Relaxed surfaces of VAl23S23Te13 (P1)

Miller indices refer to the conventional cell with roughly a = 10.1 Å, b = 16.0 Å, c = 10.2 Å, alpha = 71.2°, beta = 90.2°, gamma = 90.2°. A slab's termination, or an adsorbate's site, needn't be the most stable one. Unless it was free, the lattice is the bulk crystal's, which may come from another functional.

A (100) slab (46 Al, 46 S, 26 Te and 2 V atoms, net moment 6 μB), relaxed in r2SCAN with the first 63 atoms held:
120
Lattice="10.2695 0 0 5.0702 15.1666 0 0 0 34.8153" pbc="T T F"
Te 8.736 1.258 12.314
Te 3.494 6.342 12.317
Te 8.644 11.386 12.349
Al 2.556 2.384 13.401
Al 7.655 7.46 13.417
S 2.306 0.096 13.503
S 7.343 5.176 13.52
S 12.49 10.119 13.519
Al 12.802 12.407 13.452
S 4.799 2.629 13.63
Al 5.079 4.921 13.745
S 9.918 7.648 13.666
S 4.799 12.596 13.675
Al 10.227 9.941 13.764
V 5.095 14.923 13.792
Te 11.238 3.802 14.836
Te 6.082 8.853 14.882
Te 11.233 13.824 14.893
Al 5.054 2.724 15.932
Te 7.65 2.642 15.991
S 4.772 5.026 16.039
Al 10.241 7.75 15.963
Al 5.126 12.706 15.965
S 9.95 10.04 16.065
S 15.115 14.982 16.129
S 12.504 7.536 16.18
S 7.394 12.537 16.198
Al 7.785 0.039 16.33
Al 2.524 5.248 16.273
Al 7.691 10.253 16.309
Te 3.553 1.233 17.391
Te 8.687 6.323 17.424
Te 13.791 11.319 17.408
Al 2.56 7.419 18.475
Al 7.691 12.451 18.496
S 7.43 0.042 18.622
Al 7.779 2.338 18.593
S 2.268 5.123 18.573
S 7.391 10.154 18.604
S 4.828 7.625 18.711
S 9.954 12.687 18.726
S 10.044 2.582 18.772
Al 10.284 4.888 18.842
Al 5.128 9.917 18.826
Al 10.236 14.988 18.816
Te 11.238 8.837 19.903
Te 6.112 13.887 19.926
Te 6.146 3.767 19.969
Al 10.347 2.718 21.043
Al 5.134 7.732 21.006
Al 10.268 12.795 21.024
S 9.993 5.01 21.137
S 4.825 10.025 21.118
S 9.963 15.094 21.111
S 2.337 2.476 21.224
S 7.404 7.529 21.231
Al 2.63 0.171 21.331
Al 7.723 5.232 21.347
Al 12.828 10.246 21.338
S 12.531 12.543 21.268
Te 8.781 1.234 22.425
Te 3.539 6.318 22.428
Te 8.689 11.363 22.46
Te 13.317 9.922 6.848
S 11.617 5.891 7.494
Te 2.843 0.249 7.69
S 7.125 10.167 8.106
S 7.132 0.247 8.226
Al 12.672 7.818 8.269
Al 4.985 9.562 8.462
S 9.92 2.57 8.727
S 4.679 7.264 8.691
S 10.048 12.388 8.826
Al 10.178 14.749 8.804
Al 10.449 4.781 8.89
Al 7.974 11.653 9.419
Al 7.771 1.859 9.606
Te 6.468 13.955 9.57
Te 6.211 3.887 9.715
Te 11.102 8.666 10.163
S 4.748 9.988 10.805
Al 5.073 7.701 10.862
Al 10.356 2.741 10.992
Al 10.406 12.798 11.028
S 2.346 2.525 11.094
S 10.007 5.05 11.082
S 7.365 7.565 11.12
S 10.029 15.062 11.095
Al 7.669 5.282 11.248
Al 12.792 10.208 11.223
S 12.62 12.555 11.171
Al 2.725 0.255 11.319
Al 2.709 2.329 23.499
Al 7.721 7.483 23.534
S 2.574 0.064 23.644
S 7.501 5.147 23.647
S 12.534 10.088 23.628
Al 12.888 12.364 23.554
S 4.994 2.701 23.695
Al 5.266 5.033 23.772
S 4.891 12.611 23.78
S 9.946 7.673 23.907
Al 10.253 9.958 23.907
V 5.272 15.023 23.932
Te 6 8.972 24.59
Te 11.409 3.704 24.991
Te 11.403 13.771 25.073
Al 8.183 0.267 25.551
Al 2.615 5.688 25.584
Al 5.51 3.098 25.833
Al 5.456 12.732 25.934
S 4.849 5.245 26.061
S 9.864 10.308 26.099
Al 10.163 8.008 26.268
S 5.043 14.895 26.393
Al 7.594 9.722 26.507
S 12.292 7.428 26.692
Te 7.421 2.213 27.129
S 6.594 11.602 27.349
Te 8.207 7.545 27.826

A (001) slab (46 Al, 46 S, 26 Te and 2 V atoms, net moment 4.2 μB), relaxed in r2SCAN with the first 72 atoms held:
120
Lattice="10.1111 0 0 0.0125 15.9916 0 0 0 34.8504" pbc="T T F"
Al 3.619 8.648 11.569
Al 3.981 0.748 11.683
S 8.923 3.372 12.195
Te 7.561 7.298 12.151
S 8.798 11.321 12.177
Te 10.09 15.285 12.218
Al 1.108 3.421 12.534
Al 6.505 11.346 12.503
S 1.18 5.69 12.963
S 6.439 13.61 13.007
Al 8.999 5.457 13.204
Al 8.712 13.383 13.24
Te 5.072 4.136 13.797
S 3.847 8.133 13.782
Te 2.506 12.077 13.772
S 3.79 0.243 13.898
Al 6.144 8.139 14.116
V 1.454 0.222 14.165
S 1.342 2.523 14.623
S 6.245 10.408 14.567
Al 3.946 10.211 14.782
Al 3.632 2.313 14.887
Te 7.595 0.877 15.428
S 8.79 4.947 15.426
Te 10.104 8.869 15.374
S 8.903 12.895 15.459
Al 1.081 12.919 15.734
Al 6.5 4.955 15.758
S 6.389 7.224 16.201
S 1.187 15.169 16.222
Al 8.685 7.024 16.446
Al 9.016 14.989 16.467
Te 2.563 5.665 17.02
S 3.722 9.709 16.985
Te 5.078 13.692 17.025
S 3.876 1.754 17.089
Al 1.43 9.713 17.321
Al 6.176 1.74 17.387
S 6.288 4.013 17.831
S 1.32 11.976 17.782
Al 3.622 11.803 17.983
Al 3.994 3.826 18.095
Te 0.035 2.452 18.659
S 8.92 6.497 18.662
Te 7.661 10.464 18.668
S 8.807 14.502 18.691
Al 1.108 6.489 18.961
Al 6.514 14.518 18.995
S 1.215 8.754 19.389
S 6.415 0.798 19.458
Al 8.714 0.594 19.709
Al 9.044 8.574 19.692
S 3.76 3.312 20.306
Te 5.123 7.237 20.28
Te 2.598 15.309 20.329
Te 3.693 11.058 20.47
Al 1.461 3.32 20.612
Al 6.297 11.303 20.676
S 1.367 5.593 21.046
S 6.329 13.591 21.074
Al 3.665 5.392 21.308
Al 4.039 13.483 21.422
S 8.969 0.116 21.935
Te 7.607 4.042 21.89
S 8.844 8.065 21.917
Te 0.024 12.029 21.958
Al 6.55 8.09 22.242
Al 1.154 0.165 22.273
S 1.225 2.434 22.703
S 6.485 10.354 22.746
Al 9.045 2.2 22.944
Al 8.757 10.127 22.98
Te 5.403 1.306 6.844
Te 2.559 9.13 7.266
Al 7.105 2.583 8.243
Al 2.478 7.048 8.572
S 9.168 2.007 8.658
Te 0.08 6.006 8.923
S 8.79 9.738 8.923
Al 5.477 15.885 8.917
Te 7.705 13.98 9.019
Al 0.879 9.99 9.149
S 6.777 4.445 9.324
S 1.04 12.166 9.524
Al 8.813 3.779 9.925
Al 9.015 11.718 9.875
Te 3.656 14.5 10.223
S 3.595 6.575 10.47
Te 2.608 2.654 10.644
Te 5.092 10.49 10.553
S 6.196 0.854 10.972
Al 6.221 14.528 11.029
Al 1.333 6.803 11.066
S 1.369 9.025 11.331
S 3.87 4.915 23.53
S 3.958 13.03 23.649
Al 6.127 4.914 23.818
V 1.65 12.979 23.824
Te 5.212 0.895 23.878
Te 2.432 8.787 23.933
S 6.313 7.167 24.316
S 1.424 15.262 24.357
Te 0.102 5.944 24.838
Al 4.058 6.908 24.756
Te 7.577 13.981 24.812
Al 3.678 15.02 24.835
S 8.966 1.873 25.195
S 8.865 9.89 25.225
Al 9.184 12.132 25.239
Al 8.723 4.085 25.471
Al 6.687 1.822 25.8
Al 1.012 9.868 25.873
S 6.531 4.135 25.971
S 1.18 12.155 26.007
Al 1.738 7.142 26.505
Al 6.046 15.083 26.617
S 3.721 6.311 26.835
S 4.003 14.42 26.925
S 6.718 0.827 27.745
S 1.054 8.787 27.763

A (110) slab (46 Al, 46 S, 26 Te and 2 V atoms, net moment 4 μB), relaxed in r2SCAN with the first 77 atoms held:
120
Lattice="10.2695 0 0 5.0253 18.2473 0 0 0 33.9301" pbc="T T F"
S 2.223 6.432 11.688
Al 10.239 6.087 11.781
S 4.754 15.367 11.751
Te 6.102 4.53 12.098
S 9.905 11.915 12.325
S 2.293 2.759 12.428
Al 10.302 3.061 12.411
Al 7.646 11.957 12.646
Te 8.736 1.06 12.739
Al 2.515 8.398 12.878
V 5.051 17.239 13.138
S 7.331 17.682 13.085
S 4.783 8.438 13.189
Te 11.188 15.713 13.446
Al 5.082 14.19 13.718
S 9.948 4.917 13.759
S 7.349 13.92 13.819
Al 7.678 4.986 14.058
Te 3.476 12.235 14.151
Al 2.556 1.396 14.269
S 7.346 10.602 14.501
S 4.799 1.473 14.595
Al 5.083 10.283 14.555
Te 11.193 8.786 14.852
S 4.801 15.993 15.116
S 7.359 6.962 15.233
Al 5.089 7.255 15.158
Al 12.81 16.068 15.407
Te 3.494 5.291 15.559
Al 7.646 12.574 15.684
S 7.343 3.654 15.914
Al 5.079 3.318 15.96
S 9.91 12.644 16.006
Te 0.968 1.781 16.248
S 4.78 9.102 16.522
Te 7.65 0.175 16.568
Al 5.054 0.276 16.564
Al 12.783 9.164 16.827
Te 8.578 16.474 16.952
Al 7.655 5.612 17.095
S 12.455 14.8 17.317
S 9.918 5.631 17.406
Al 10.191 14.509 17.356
Te 6.067 12.978 17.67
S 4.772 2.134 17.928
S 12.486 11.115 18.043
Al 10.223 11.461 17.979
Al 2.524 2.188 18.246
Te 8.644 9.473 18.38
Al 12.804 16.728 18.565
S 2.221 7.769 18.653
Al 10.227 7.485 18.758
S 4.8 16.831 18.849
Te 6.082 5.96 19.086
S 9.919 13.326 19.326
S 2.235 4.144 19.437
Al 10.241 4.443 19.374
Al 7.655 13.407 19.643
Te 8.687 2.445 19.8
Al 12.802 9.711 19.864
S 2.268 0.81 20.092
Al 10.284 0.465 20.185
S 4.799 9.745 20.155
Te 11.172 17.155 20.502
S 9.95 6.293 20.729
S 7.363 15.385 20.832
Al 5.103 15.686 20.815
Al 7.691 6.335 21.049
Te 13.806 13.686 21.143
Al 2.56 2.776 21.282
V 5.095 11.617 21.542
S 7.376 12.06 21.489
S 4.828 2.816 21.593
Te 11.233 10.091 21.85
Al 5.126 8.568 22.122
S 7.394 8.298 22.223
S 15.018 17.542 22.163
S 9.738 18.191 7.574
Al 2.774 1.022 8.116
Te 3.399 3.44 8.255
S 7.413 2.381 8.727
Al 5.313 1.829 8.917
S 9.925 11.335 9.01
Te 5.902 18.245 9.386
Al 10.305 17.083 9.51
Al 8.082 12.435 9.555
S 12.444 16.835 9.663
Te 8.753 14.915 10.128
S 12.76 13.34 10.345
S 9.935 4.164 10.441
Al 10.664 13.02 10.464
Al 7.817 3.387 10.597
Te 6.02 11.579 10.657
S 4.774 0.628 10.889
Al 10.295 9.982 11.027
S 12.481 9.787 11.127
Al 2.517 0.781 11.243
Te 8.62 8.043 11.287
Al 12.743 15.346 11.3
Te 3.487 6.432 22.306
Al 12.766 17.46 22.453
Al 7.543 13.965 22.629
Al 5.516 4.718 22.729
S 7.626 4.808 22.73
S 9.73 14.608 23.091
Te 0.961 3.147 23.316
Al 12.925 11.146 23.402
Al 5.089 1.856 23.616
S 4.742 10.332 23.561
S 7.106 0.922 24.044
Al 2.924 4.528 23.964
S 12.699 16.023 24.268
Te 3.535 0.106 24.738
Al 11.265 14.296 24.744
Te 6.306 14.555 24.803
Al 8.588 15.625 24.796
S 4.844 3.82 24.858
Al 11.031 17.357 25.028
Te 12.254 12.166 25.639
S 10.231 15.609 26.394
